Relaxed structures: Fm-3m DyH2(111) on Fm-3m Au(111)

12 cells of DyH2(111) on 19 of Au(111), with [11-2] along [2-53]; the film is strained by +0.1% and +0.1% in the plane and +0.1% along its normal. The learned potential PET-MAD placed the film on the substrate, for up to three pairs of terminations. DFT then relaxed up to 6 Å on each side of the interface, with the rest of the substrate held and the rest of the film rigid, and the same atoms of each slab alone.

The interface (95 Au, 48 Dy and 96 H atoms), relaxed in r2SCAN+rVV10:
239
Lattice="-1.4537 -12.5892 0 10.1757 -7.5535 0 0 0 35.84" pbc="T T F"
Au 8.724 -18.467 6.841
Au 4.363 -15.949 6.841
Au 7.27 -15.949 6.841
Au 0.002 -13.431 6.841
Au 2.909 -13.431 6.841
Au 5.816 -13.431 6.841
Au 8.724 -13.431 6.841
Au 1.455 -10.913 6.841
Au 4.362 -10.913 6.841
Au 7.27 -10.913 6.841
Au 0.002 -8.395 6.841
Au 2.909 -8.396 6.841
Au 5.816 -8.396 6.841
Au 8.724 -8.395 6.841
Au 1.455 -5.878 6.841
Au 4.362 -5.878 6.841
Au 7.27 -5.878 6.841
Au 0.002 -3.36 6.841
Au 2.909 -3.36 6.841
Au 7.269 -17.629 9.269
Au 2.908 -15.111 9.269
Au 5.815 -15.111 9.269
Au 8.722 -15.111 9.269
Au 1.454 -12.593 9.269
Au 4.361 -12.593 9.269
Au 7.269 -12.593 9.269
Au 0 -10.075 9.269
Au 2.908 -10.075 9.269
Au 5.815 -10.075 9.269
Au 8.722 -10.075 9.269
Au 1.454 -7.558 9.269
Au 4.361 -7.558 9.269
Au 7.269 -7.558 9.269
Au 0 -5.04 9.269
Au 2.908 -5.04 9.269
Au 5.815 -5.04 9.269
Au 1.454 -2.522 9.269
Au 0 -0.004 9.269
Au 5.815 -16.786 11.64
Au 8.722 -16.786 11.64
Au 1.454 -14.268 11.64
Au 4.361 -14.268 11.64
Au 7.268 -14.268 11.64
Au 0 -11.75 11.64
Au 2.907 -11.75 11.64
Au 5.815 -11.75 11.64
Au 8.722 -11.75 11.64
Au 1.454 -9.232 11.64
Au 4.361 -9.232 11.64
Au 7.268 -9.232 11.64
Au 0 -6.714 11.64
Au 2.907 -6.714 11.64
Au 5.815 -6.714 11.64
Au 8.722 -6.714 11.64
Au 1.454 -4.196 11.64
Au 4.361 -4.196 11.64
Au 0 -1.679 11.64
Au 8.623 -18.419 13.896
Au 0.084 -13.415 13.86
Au 1.463 -10.797 13.936
Au 8.653 -8.482 13.899
Au 7.198 -15.929 14.024
Au 2.979 -13.371 14.008
Au 7.286 -10.996 14.022
Au -0.03 -8.333 14.036
Au 7.176 -5.91 13.984
Au 0.065 -3.422 13.96
Au 3.001 -3.39 13.992
Au 4.362 -15.943 14.081
Au 8.733 -13.451 14.088
Au 4.376 -10.887 14.073
Au 5.765 -8.434 14.094
Au 2.922 -8.346 14.121
Au 1.495 -5.905 14.094
Au 4.34 -5.904 14.112
Au 5.82 -13.429 14.198
Au 0.011 -0.109 16.062
Au 1.303 -12.318 16.297
Au -0.352 -10.092 16.331
Au 1.685 -2.343 16.259
Au 9.071 -10.199 16.427
Au 7.062 -18.047 16.462
Au 2.953 -14.784 16.525
Au 6.032 -10.337 16.53
Au 2.55 -9.864 16.529
Au 7.382 -7.989 16.457
Au 0.305 -4.957 16.544
Au 5.64 -15.354 16.64
Au 8.4 -15.323 16.558
Au 5.777 -5.377 16.558
Au 7.537 -12.701 16.658
Au 4.17 -12.294 16.656
Au 1.088 -7.533 16.692
Au 3.098 -4.81 16.653
Au 4.403 -7.831 16.84
Dy 9.309 -13.805 18.945
Dy 5.698 -13.409 18.929
Dy 2.104 -13.008 18.926
Dy 4.249 -10.122 18.908
Dy 10.032 -7.489 18.866
Dy 4.974 -3.747 18.941
Dy 1.303 -3.345 18.921
H 1.558 -1.211 18.942
Dy 7.143 -16.688 18.96
Dy 7.821 -10.473 18.956
Dy 0.656 -9.576 18.956
Dy 6.442 -7.04 18.972
Dy 2.727 -6.629 18.969
H 8.862 -17.997 19.172
H 8.127 -8.349 19.335
H 9.545 -11.696 19.401
H 2.299 -10.898 19.415
H 7.391 -14.633 19.481
H 3.758 -14.249 19.47
H 5.931 -11.314 19.512
H 6.671 -4.97 19.503
H 0.346 -11.74 19.736
H 9.836 -9.584 19.742
H 6.133 -9.147 19.712
H 2.639 -8.759 19.699
H 8.375 -6.234 19.749
H 4.699 -5.869 19.714
H 1.057 -5.414 19.73
H 3.008 -4.543 19.667
H 3.214 -2.447 19.749
H 9.084 -15.94 19.76
H 5.437 -15.48 19.793
H 7.633 -12.552 19.795
H 4.004 -12.149 19.781
H 0.848 -7.527 19.805
H 4.502 -7.9 20.706
H 7.166 -16.738 21.206
H 9.301 -13.784 21.192
H 5.686 -13.399 21.189
H 2.049 -12.984 21.188
H 7.842 -10.423 21.198
H 4.223 -10.116 21.174
H 0.629 -9.626 21.195
H 10.057 -7.501 21.162
H 6.506 -7.053 21.212
H 2.724 -6.612 21.212
H 4.966 -3.757 21.189
H 1.301 -3.301 21.18
Dy 2.612 -8.737 21.948
Dy 9.107 -15.892 22.007
Dy 5.445 -15.494 22.018
Dy 7.61 -12.543 22.02
Dy 3.988 -12.145 22.016
Dy 0.366 -11.714 22.001
Dy 9.796 -9.594 22.003
Dy 6.098 -9.136 21.961
Dy 8.378 -6.242 22.021
Dy 4.708 -5.908 21.959
Dy 1.067 -5.406 22.005
Dy 3.253 -2.498 21.999
H 8.867 -17.987 22.68
H 7.39 -14.649 22.682
H 3.738 -14.252 22.688
H 9.544 -11.693 22.683
H 5.92 -11.262 22.68
H 2.305 -10.847 22.673
H 8.081 -8.348 22.677
H 0.875 -7.514 22.692
H 6.643 -5.01 22.679
H 3.028 -4.6 22.684
H 1.569 -1.224 22.672
H 4.472 -7.922 22.816
H 9.081 -15.903 24.184
H 5.447 -15.483 24.184
H 7.627 -12.546 24.184
H 3.993 -12.126 24.184
H 0.359 -11.706 24.184
H 9.808 -9.608 24.184
H 6.173 -9.189 24.184
H 2.539 -8.769 24.184
H 8.354 -6.251 24.184
H 4.72 -5.831 24.184
H 1.086 -5.412 24.184
H 3.266 -2.474 24.184
Dy 8.838 -18.002 24.931
Dy 7.384 -14.645 24.931
Dy 3.75 -14.226 24.931
Dy 9.565 -11.708 24.931
Dy 5.931 -11.288 24.931
Dy 2.297 -10.868 24.931
Dy 8.111 -8.351 24.931
Dy 4.477 -7.931 24.931
Dy 0.843 -7.511 24.931
Dy 6.658 -4.994 24.931
Dy 3.023 -4.574 24.931
Dy 1.57 -1.217 24.931
H 7.143 -16.742 25.708
H 9.323 -13.805 25.708
H 5.689 -13.385 25.708
H 2.055 -12.965 25.708
H 7.87 -10.448 25.708
H 4.235 -10.028 25.708
H 0.601 -9.608 25.708
H 10.05 -7.51 25.708
H 6.416 -7.09 25.708
H 2.782 -6.671 25.708
H 4.962 -3.733 25.708
H 1.328 -3.314 25.708
H 8.844 -18.002 27.221
H 7.391 -14.645 27.221
H 3.756 -14.225 27.221
H 9.571 -11.707 27.221
H 5.937 -11.288 27.221
H 2.303 -10.868 27.221
H 8.118 -8.35 27.221
H 4.483 -7.931 27.221
H 0.849 -7.511 27.221
H 6.664 -4.993 27.221
H 3.03 -4.574 27.221
H 1.576 -1.216 27.221
Dy 7.15 -16.744 27.897
Dy 9.331 -13.807 27.897
Dy 5.697 -13.387 27.897
Dy 2.062 -12.968 27.897
Dy 7.877 -10.45 27.897
Dy 4.243 -10.03 27.897
Dy 0.609 -9.611 27.897
Dy 10.058 -7.512 27.897
Dy 6.423 -7.093 27.897
Dy 2.789 -6.673 27.897
Dy 4.97 -3.736 27.897
Dy 1.336 -3.316 27.897
H 9.088 -15.904 28.827
H 5.454 -15.485 28.827
H 7.634 -12.547 28.827
H 4 -12.127 28.827
H 0.366 -11.708 28.827
H 9.815 -9.61 28.827
H 6.181 -9.19 28.827
H 2.546 -8.77 28.827
H 8.361 -6.253 28.827
H 4.727 -5.833 28.827
H 1.093 -5.413 28.827
H 3.273 -2.476 28.827

The strained slab of Fm-3m DyH2(111) alone (48 Dy and 96 H atoms), relaxed in r2SCAN+rVV10:
144
Lattice="-1.4537 -12.5892 0 10.1757 -7.5535 0 0 0 24" pbc="T T F"
H 8.852 -17.997 6.69
H 7.398 -14.64 6.69
H 3.764 -14.22 6.69
H 9.579 -11.703 6.69
H 5.945 -11.283 6.69
H 2.311 -10.863 6.69
H 8.125 -8.345 6.69
H 4.491 -7.926 6.69
H 0.857 -7.506 6.69
H 6.672 -4.988 6.69
H 3.037 -4.569 6.69
H 1.584 -1.212 6.69
Dy 7.156 -16.738 7.634
Dy 9.336 -13.801 7.634
Dy 5.702 -13.381 7.634
Dy 2.068 -12.962 7.634
Dy 7.883 -10.444 7.634
Dy 4.248 -10.024 7.634
Dy 0.614 -9.605 7.634
Dy 10.063 -7.506 7.634
Dy 6.429 -7.087 7.634
Dy 2.795 -6.667 7.634
Dy 4.975 -3.73 7.634
Dy 1.341 -3.31 7.634
H 9.094 -15.899 8.253
H 5.46 -15.48 8.253
H 7.64 -12.542 8.253
H 4.006 -12.123 8.253
H 0.372 -11.703 8.253
H 9.821 -9.605 8.253
H 6.187 -9.185 8.253
H 2.552 -8.765 8.253
H 8.367 -6.248 8.253
H 4.733 -5.828 8.253
H 1.099 -5.408 8.253
H 3.279 -2.471 8.253
H 7.156 -16.739 9.78
H 9.337 -13.802 9.78
H 5.702 -13.382 9.78
H 2.068 -12.963 9.78
H 7.883 -10.445 9.78
H 4.249 -10.025 9.78
H 0.615 -9.605 9.78
H 10.064 -7.507 9.78
H 6.429 -7.088 9.78
H 2.795 -6.668 9.78
H 4.976 -3.731 9.78
H 1.341 -3.311 9.78
Dy 9.095 -15.9 10.517
Dy 5.461 -15.48 10.517
Dy 7.642 -12.543 10.517
Dy 4.007 -12.123 10.517
Dy 0.373 -11.704 10.517
Dy 9.822 -9.605 10.517
Dy 6.188 -9.186 10.517
Dy 2.554 -8.766 10.517
Dy 8.368 -6.248 10.517
Dy 4.734 -5.829 10.517
Dy 1.1 -5.409 10.517
Dy 3.28 -2.471 10.517
H 8.853 -17.998 11.286
H 7.399 -14.641 11.286
H 3.765 -14.221 11.286
H 9.579 -11.704 11.286
H 5.945 -11.284 11.286
H 2.311 -10.864 11.286
H 8.126 -8.347 11.286
H 4.492 -7.927 11.286
H 0.857 -7.507 11.286
H 6.672 -4.989 11.286
H 3.038 -4.57 11.286
H 1.584 -1.213 11.286
H 9.093 -15.901 12.75
H 5.458 -15.482 12.75
H 7.639 -12.544 12.75
H 4.005 -12.124 12.75
H 0.37 -11.705 12.75
H 9.819 -9.607 12.75
H 6.185 -9.187 12.75
H 2.551 -8.767 12.75
H 8.366 -6.25 12.75
H 4.731 -5.83 12.75
H 1.097 -5.41 12.75
H 3.278 -2.473 12.75
Dy 8.85 -18.001 13.497
Dy 7.396 -14.644 13.497
Dy 3.762 -14.224 13.497
Dy 9.577 -11.706 13.497
Dy 5.943 -11.287 13.497
Dy 2.308 -10.867 13.497
Dy 8.123 -8.349 13.497
Dy 4.489 -7.929 13.497
Dy 0.855 -7.51 13.497
Dy 6.669 -4.992 13.497
Dy 3.035 -4.572 13.497
Dy 1.582 -1.215 13.497
H 7.154 -16.741 14.274
H 9.335 -13.803 14.274
H 5.701 -13.383 14.274
H 2.067 -12.964 14.274
H 7.881 -10.446 14.274
H 4.247 -10.026 14.274
H 0.613 -9.607 14.274
H 10.062 -7.509 14.274
H 6.428 -7.089 14.274
H 2.793 -6.669 14.274
H 4.974 -3.732 14.274
H 1.34 -3.312 14.274
H 8.856 -18.001 15.787
H 7.402 -14.643 15.787
H 3.768 -14.224 15.787
H 9.583 -11.706 15.787
H 5.949 -11.286 15.787
H 2.315 -10.867 15.787
H 8.129 -8.349 15.787
H 4.495 -7.929 15.787
H 0.861 -7.51 15.787
H 6.676 -4.992 15.787
H 3.041 -4.572 15.787
H 1.588 -1.215 15.787
Dy 7.162 -16.743 16.463
Dy 9.343 -13.805 16.463
Dy 5.708 -13.386 16.463
Dy 2.074 -12.966 16.463
Dy 7.889 -10.448 16.463
Dy 4.255 -10.029 16.463
Dy 0.621 -9.609 16.463
Dy 10.069 -7.511 16.463
Dy 6.435 -7.091 16.463
Dy 2.801 -6.671 16.463
Dy 4.982 -3.734 16.463
Dy 1.347 -3.314 16.463
H 9.1 -15.903 17.393
H 5.466 -15.483 17.393
H 7.646 -12.546 17.393
H 4.012 -12.126 17.393
H 0.378 -11.706 17.393
H 9.827 -9.608 17.393
H 6.192 -9.188 17.393
H 2.558 -8.769 17.393
H 8.373 -6.251 17.393
H 4.739 -5.831 17.393
H 1.104 -5.412 17.393
H 3.285 -2.474 17.393
